Relaxed structures: I4/mmm In(101) on Fm-3m Pd(100)

5 cells of In(101) on 6 of Pd(100), with [1-3-1] along [011]; the film is strained by −0.4% and −4.0% in the plane and +3.8% along its normal. The learned potential PET-MAD placed the film on the substrate, for up to three pairs of terminations. DFT then relaxed up to 6 Å on each side of the interface, with the rest of the substrate held and the rest of the film rigid, and the same atoms of each slab alone.

The interface (In25Pd36), relaxed in r2SCAN+rVV10:
61
Lattice="-5.5115 0 0 -2.7557 -8.2673 0 0 0 36" pbc="T T F"
Pd -6.887 -6.889 6.53
Pd -4.132 -6.889 6.53
Pd -6.887 -4.133 6.53
Pd -4.132 -4.133 6.53
Pd -4.132 -1.377 6.53
Pd -1.376 -1.377 6.53
Pd -5.511 -5.511 8.449
Pd -2.755 -5.511 8.449
Pd -5.51 -2.756 8.449
Pd -2.755 -2.756 8.449
Pd -5.51 0 8.449
Pd -2.755 0 8.449
Pd -6.888 -6.888 10.381
Pd -4.132 -6.888 10.381
Pd -6.888 -4.133 10.381
Pd -4.132 -4.133 10.381
Pd -4.132 -1.377 10.381
Pd -1.377 -1.377 10.381
Pd -5.507 -5.51 12.311
Pd -2.751 -5.511 12.31
Pd -5.505 -2.746 12.314
Pd -2.752 -2.745 12.314
Pd -5.505 -0.008 12.314
Pd -2.753 -0.007 12.315
Pd -4.127 -6.905 14.248
Pd -6.88 -4.117 14.247
Pd -6.882 -6.906 14.257
Pd -4.124 -4.114 14.256
Pd -4.125 -1.377 14.306
Pd -1.37 -1.377 14.289
Pd -5.498 -5.509 16.192
Pd -2.743 -5.511 16.191
Pd -8.259 -8.251 16.297
Pd -5.495 -8.255 16.3
Pd -5.504 -2.766 16.296
Pd -2.74 -2.772 16.299
In -4.121 -6.529 18.197
In -6.877 -4.497 18.199
In -1.363 -1.379 18.192
In -6.879 -7.877 18.51
In -4.125 -3.149 18.509
In -3.962 -6.371 21.164
In -6.717 -4.731 21.159
In -1.207 -1.418 21.154
In -6.717 -8.027 21.384
In -3.964 -3.074 21.385
In -3.248 -7.96 24.015
In -6.004 -6.307 24.015
In -3.248 -4.653 24.015
In -6.004 -3 24.015
In -3.248 -1.347 24.015
In -5.094 -7.948 26.77
In -2.338 -6.294 26.77
In -5.094 -4.641 26.77
In -2.338 -2.987 26.77
In -5.094 -1.334 26.77
In -6.947 -7.927 29.539
In -4.192 -6.273 29.539
In -6.947 -4.62 29.539
In -4.192 -2.966 29.539
In -1.436 -1.313 29.539

The strained slab of I4/mmm In(101) alone (In25), relaxed in r2SCAN+rVV10:
25
Lattice="-5.5115 0 0 -2.7557 -8.2673 0 0 0 25.6" pbc="T T F"
In -4.811 -8.038 7.308
In -7.567 -6.385 7.304
In -4.809 -4.731 7.304
In -2.052 -3.078 7.302
In -4.809 -1.425 7.302
In -6.749 -8.014 10.03
In -3.994 -6.358 10.031
In -6.748 -4.707 10.027
In -3.99 -3.053 10.029
In -1.235 -1.399 10.029
In -3.074 -7.99 12.79
In -5.83 -6.336 12.79
In -3.074 -4.683 12.79
In -5.83 -3.029 12.79
In -3.074 -1.376 12.79
In -4.92 -7.977 15.545
In -2.164 -6.324 15.545
In -4.92 -4.67 15.545
In -2.164 -3.017 15.545
In -4.92 -1.363 15.545
In -6.773 -7.956 18.314
In -4.017 -6.302 18.314
In -6.773 -4.649 18.314
In -4.017 -2.995 18.314
In -1.262 -1.342 18.314
